Relaxed crystal structures

HgZn3Se3S (Cm), relaxed in r2SCAN+rVV10:
{"group": "Cm", "cell": {"a": 8.073, "b": 8.055, "c": 6.948, "beta": 125.27}, "sites": [["Zn", "4b", 0, 0.2414, 0], ["Hg", "2a", 0.4892, 0, 0.4901], ["Zn", "2a", 0.0015, 0, 0.4846], ["Se", "2a", 0.6317, 0, 0.2298], ["Se", "4b", 0.1302, 0.2334, 0.7576], ["S", "2a", 0.1003, 0, 0.2296]]}

HgWSe2 (P63/mmc), relaxed in r2SCAN+rVV10:
{"group": "P6_3/mmc", "cell": {"a": 3.297, "c": 19.14}, "sites": [["Hg", "2a", 0, 0, 0], ["W", "2c", "1/3", "2/3", 0.25], ["Se", "4f", "1/3", "2/3", 0.6629]]}

CuHgZnAlTe4 (I-4), relaxed in r2SCAN+rVV10:
{"group": "I-4", "cell": {"a": 6.14, "c": 12.318}, "sites": [["Hg", "2a", 0, 0, 0], ["Cu", "2b", 0, 0, 0.5], ["Zn", "2c", 0, 0.5, 0.25], ["Al", "2d", 0, 0.5, 0.75], ["Te", "8g", 0.2692, 0.2668, 0.1276]]}

Cu2HgAl2Te5 (C222), relaxed in r2SCAN+rVV10:
{"group": "C222", "cell": {"a": 30.665, "b": 6.096, "c": 6.083}, "sites": [["Hg", "2a", 0, 0, 0], ["Hg", "2c", 0.5, 0, 0.5], ["Cu", "4f", 0.1076, 0, 0.5], ["Al", "4e", 0.6045, 0, 0], ["Cu", "4e", 0.2026, 0, 0], ["Al", "4f", 0.7015, 0, 0.5], ["Te", "8l", 0.0588, 0.2413, 0.2574], ["Te", "8l", 0.1541, 0.2423, 0.7541], ["Te", "4k", 0.25, 0.25, 0.2436]]}

CuHgBeGaTe4 (I-4), relaxed in r2SCAN+rVV10:
{"group": "I-4", "cell": {"a": 6.066, "c": 11.867}, "sites": [["Hg", "2a", 0, 0, 0], ["Be", "2b", 0, 0, 0.5], ["Cu", "2c", 0, 0.5, 0.25], ["Ga", "2d", 0, 0.5, 0.75], ["Te", "8g", 0.2708, 0.2809, 0.127]]}

CuHgBeGaTe4 (I-4), relaxed in r2SCAN+rVV10:
{"group": "I-4", "cell": {"a": 5.989, "c": 12.227}, "sites": [["Hg", "2a", 0, 0, 0], ["Cu", "2b", 0, 0, 0.5], ["Be", "2c", 0, 0.5, 0.25], ["Ga", "2d", 0, 0.5, 0.75], ["Te", "8g", 0.2549, 0.281, 0.1321]]}

CuHgBeAlTe4 (I-4), relaxed in r2SCAN+rVV10:
{"group": "I-4", "cell": {"a": 6.002, "c": 12.198}, "sites": [["Hg", "2a", 0, 0, 0], ["Cu", "2b", 0, 0, 0.5], ["Be", "2c", 0, 0.5, 0.25], ["Al", "2d", 0, 0.5, 0.75], ["Te", "8g", 0.2555, 0.2802, 0.1327]]}

CuHgBeAlTe4 (Pc), relaxed in r2SCAN+rVV10:
{"group": "Pn", "cell": {"a": 8.524, "b": 7.315, "c": 7.021, "beta": 90.03}, "sites": [["Cu", "2a", 0.25, 0.3366, 0], ["Al", "2a", 0.7474, 0.3288, -0.0033], ["Hg", "2a", -0.0014, 0.8383, 0.0041], ["Be", "2a", 0.4997, 0.824, -0.0028], ["Te", "2a", 0.2256, 0.3359, 0.3641], ["Te", "2a", 0.7722, 0.3365, 0.3711], ["Te", "2a", 0.9923, 0.8534, 0.4036], ["Te", "2a", 0.5043, 0.805, 0.3469]]}

CuHgBeAlTe4 (P2221), relaxed in r2SCAN+rVV10:
{"group": "P222_1", "cell": {"a": 11.951, "b": 6.126, "c": 5.999}, "sites": [["Hg", "2a", 0.8752, 0, 0], ["Be", "2b", 0.1263, 0.5, 0], ["Cu", "2a", 0.3762, 0, 0], ["Al", "2b", 0.6245, 0.5, 0], ["Te", "2c", 0, 0.2968, 0.25], ["Te", "2d", 0.5, 0.2361, 0.25], ["Te", "4e", 0.2534, 0.2647, 0.78]]}

CuHgZnAlTe4 (Pc), relaxed in r2SCAN+rVV10:
{"group": "Pn", "cell": {"a": 8.682, "b": 7.479, "c": 7.151, "beta": 90.02}, "sites": [["Cu", "2a", 0.25, 0.3349, 0], ["Zn", "2a", 0.7476, 0.3303, -0.0024], ["Hg", "2a", -0.0013, 0.841, 0.0018], ["Al", "2a", 0.4992, 0.8274, -0.0032], ["Te", "2a", 0.2377, 0.3416, 0.3584], ["Te", "2a", 0.76, 0.346, 0.3671], ["Te", "2a", 0.9927, 0.8353, 0.3958], ["Te", "2a", 0.5047, 0.8059, 0.3643]]}
